Relaxed surfaces of CaZr2N3 (Immm)

Miller indices refer to the conventional cell with roughly a = 3.3 Å, b = 9.9 Å, c = 4.7 Å. A slab's termination, or an adsorbate's site, needn't be the most stable one. Unless it was free, the lattice is the bulk crystal's, which may come from another functional.

A (001) slab (5 Ca, 15 N and 10 Zr atoms), relaxed in r2SCAN+rVV10:
30
Lattice="3.269 0 0 0 9.925 0 0 0 24.321" pbc="T T F"
Ca 1.634 4.962 7.364
N 0 0 7.499
N 0 3.101 7.589
N 0 6.824 7.589
Zr 1.634 1.641 7.702
Zr 1.634 8.284 7.702
N 1.634 1.766 9.802
N 1.634 4.962 9.761
N 1.634 8.159 9.802
Ca 0 0 9.888
Zr 0 3.372 9.859
Zr 0 6.553 9.859
N 0 0 12.16
Zr 1.634 1.656 12.16
N 0 3.184 12.16
Ca 1.634 4.962 12.16
N 0 6.741 12.16
Zr 1.634 8.269 12.16
Ca 0 0 14.433
N 1.634 1.766 14.519
Zr 0 3.372 14.462
Zr 0 6.553 14.462
N 1.634 8.159 14.519
N 1.634 4.962 14.56
Zr 1.634 1.641 16.619
Zr 1.634 8.284 16.619
N 0 3.101 16.732
N 0 6.824 16.732
N 0 0 16.822
Ca 1.634 4.962 16.957

A (001) slab with Ca2 beyond the crystal's formula (12 Ca, 30 N and 20 Zr atoms), relaxed in r2SCAN+rVV10:
62
Lattice="3.269 0 0 0 19.85 0 0 0 26.6462" pbc="T T F"
Ca 1.634 4.804 7.306
Ca 1.634 15.055 7.269
N 0 0.008 7.538
N 0 3.102 7.615
N 0 16.761 7.593
Zr 1.634 1.608 7.745
Zr 1.634 18.26 7.723
Ca 0 9.918 9.623
N 1.634 14.858 9.726
N 1.634 4.996 9.756
Zr 0 16.474 9.827
N 1.634 18.081 9.834
Ca 0 0 9.927
N 1.634 1.775 9.857
Zr 0 3.382 9.865
N 1.634 11.747 9.938
Zr 0 13.191 9.937
Zr 0 6.648 9.959
N 1.634 8.11 9.964
N 0 6.732 12.135
Zr 1.634 8.325 12.149
N 0 9.918 12.084
Zr 1.634 11.518 12.149
N 0 13.112 12.102
Ca 1.634 14.902 12.134
N 0 0.009 12.207
Zr 1.634 1.659 12.189
N 0 3.175 12.2
Ca 1.634 4.953 12.167
N 0 16.676 12.162
Zr 1.634 18.195 12.186
N 1.634 11.712 14.446
N 1.634 14.879 14.439
N 1.634 1.775 14.545
Zr 0 3.37 14.497
Zr 0 6.563 14.498
N 1.634 8.156 14.511
Ca 0 9.934 14.479
Zr 0 13.228 14.457
Zr 0 16.543 14.461
N 1.634 18.061 14.485
Ca 0 19.835 14.512
N 1.634 4.969 14.563
Zr 1.634 1.697 16.709
N 0 3.141 16.708
N 0 6.777 16.683
Zr 1.634 8.24 16.688
Ca 1.634 14.887 16.719
Zr 1.634 11.505 16.781
N 0 13.112 16.79
N 0 16.657 16.812
Zr 1.634 18.264 16.819
N 0 0.029 16.921
N 0 9.892 16.891
Ca 1.634 4.97 17.023
Zr 0 13.28 18.902
Zr 0 16.478 18.924
N 1.634 11.785 19.031
N 1.634 14.879 19.108
N 1.634 17.976 19.054
Ca 0 10.084 19.34
Ca 0 19.682 19.377

A (001) slab with N6Zr4 beyond the crystal's formula (8 Ca, 30 N and 20 Zr atoms), relaxed in r2SCAN+rVV10:
58
Lattice="6.5379 0 0 0 9.925 0 0 0 24.321" pbc="T T F"
Ca 1.634 4.962 7.277
N 3.294 0 7.49
N 6.513 0 7.49
Zr 1.634 1.611 7.706
Zr 4.903 1.686 7.658
N 0.06 3.013 7.655
N 3.209 3.013 7.655
N 0.06 6.912 7.655
N 3.209 6.912 7.655
Zr 4.903 8.239 7.658
Zr 1.634 8.314 7.706
N 1.634 4.962 9.733
N 1.634 1.766 9.835
N 4.903 1.788 9.79
Zr 3.288 3.389 9.763
Zr 6.519 3.389 9.763
N 4.903 4.962 9.846
Zr 3.288 6.536 9.763
Zr 6.519 6.536 9.763
N 4.903 8.137 9.79
N 1.634 8.159 9.835
Ca 3.286 0 9.883
Ca 6.52 0 9.883
N 3.273 0 12.16
N 6.534 0 12.16
Zr 1.634 1.68 12.16
Zr 4.903 1.68 12.16
N 0.004 3.149 12.16
N 3.265 3.149 12.16
Ca 1.634 4.962 12.16
Ca 4.903 4.962 12.16
N 0.004 6.776 12.16
N 3.265 6.776 12.16
Zr 1.634 8.245 12.16
Zr 4.903 8.245 12.16
Ca 3.286 0 14.438
Ca 6.52 0 14.438
N 1.634 1.766 14.486
N 4.903 1.788 14.531
N 4.903 4.962 14.475
N 4.903 8.137 14.531
N 1.634 8.159 14.486
Zr 3.288 3.389 14.558
Zr 6.519 3.389 14.558
N 1.634 4.962 14.588
Zr 3.288 6.536 14.558
Zr 6.519 6.536 14.558
Zr 1.634 1.611 16.615
Zr 1.634 8.314 16.615
Zr 4.903 1.686 16.663
N 0.06 3.013 16.666
N 3.209 3.013 16.666
N 0.06 6.912 16.666
N 3.209 6.912 16.666
Zr 4.903 8.239 16.663
N 3.294 0 16.831
N 6.513 0 16.831
Ca 1.634 4.962 17.044

A (001) slab with Ca4 beyond the crystal's formula (14 Ca, 30 N and 20 Zr atoms), relaxed in r2SCAN+rVV10:
64
Lattice="3.269 0 0 0 19.85 0 0 0 31.2967" pbc="T T F"
Ca 0 0.033 7.382
Ca 1.634 4.81 9.617
Ca 1.634 15.05 9.584
N 0 0.006 9.79
N 0 16.745 9.946
Zr 1.634 1.64 10.04
N 0 3.117 9.963
Zr 1.634 18.228 10.015
Ca 0 9.919 11.947
N 1.634 4.997 12.084
N 1.634 14.858 12.057
Ca 0 0 12.213
N 1.634 1.779 12.192
Zr 0 3.375 12.193
Zr 0 16.483 12.16
N 1.634 18.073 12.171
Zr 0 6.647 12.283
N 1.634 8.11 12.287
N 1.634 11.749 12.265
Zr 0 13.192 12.266
N 0 9.919 14.409
N 0 13.114 14.428
N 0 0.007 14.517
Zr 1.634 1.653 14.502
N 0 3.173 14.526
Ca 1.634 4.953 14.494
N 0 6.731 14.46
Zr 1.634 8.324 14.473
Zr 1.634 11.519 14.475
Ca 1.634 14.902 14.468
N 0 16.677 14.491
Zr 1.634 18.2 14.501
Zr 0 3.369 16.822
Zr 0 6.563 16.824
N 1.634 8.156 16.836
Ca 0 9.935 16.803
N 1.634 11.714 16.771
Zr 0 13.234 16.794
N 1.634 14.88 16.78
Zr 0 16.538 16.795
N 1.634 18.061 16.806
Ca 0 19.836 16.828
N 1.634 1.774 16.869
N 1.634 4.968 16.887
Zr 1.634 1.696 19.031
N 0 3.139 19.032
N 0 6.778 19.01
Zr 1.634 8.24 19.014
Zr 1.634 11.513 19.104
N 0 13.108 19.105
Ca 1.634 14.888 19.084
N 0 16.665 19.126
Zr 1.634 18.254 19.137
N 0 0.03 19.239
N 0 9.89 19.213
Ca 1.634 4.969 19.349
N 1.634 11.77 21.334
Zr 0 13.248 21.257
Zr 0 16.509 21.281
N 1.634 17.993 21.351
N 1.634 14.881 21.507
Ca 0 10.078 21.679
Ca 0 19.687 21.713
Ca 1.634 14.854 23.915
